Relaxed crystal structures

As3Se2 (R-3m), relaxed in r2SCAN+D4:
{"group": "R-3m", "cell": {"a": 3.657, "c": 29.373}, "sites": [["As", "3a", 0, 0, 0], ["As", "6c", 0, 0, 0.1892], ["Se", "6c", 0, 0, 0.3871]]}

Sb4As3 (R-3m), relaxed in r2SCAN+D4:
{"group": "R-3m", "cell": {"a": 4.088, "c": 77.678}, "sites": [["Sb", "6c", 0, 0, 0.0315], ["Sb", "6c", 0, 0, 0.177], ["Sb", "6c", 0, 0, 0.255], ["Sb", "6c", 0, 0, 0.458], ["As", "6c", 0, 0, 0.1071], ["As", "6c", 0, 0, 0.3194], ["As", "6c", 0, 0, 0.3941]]}
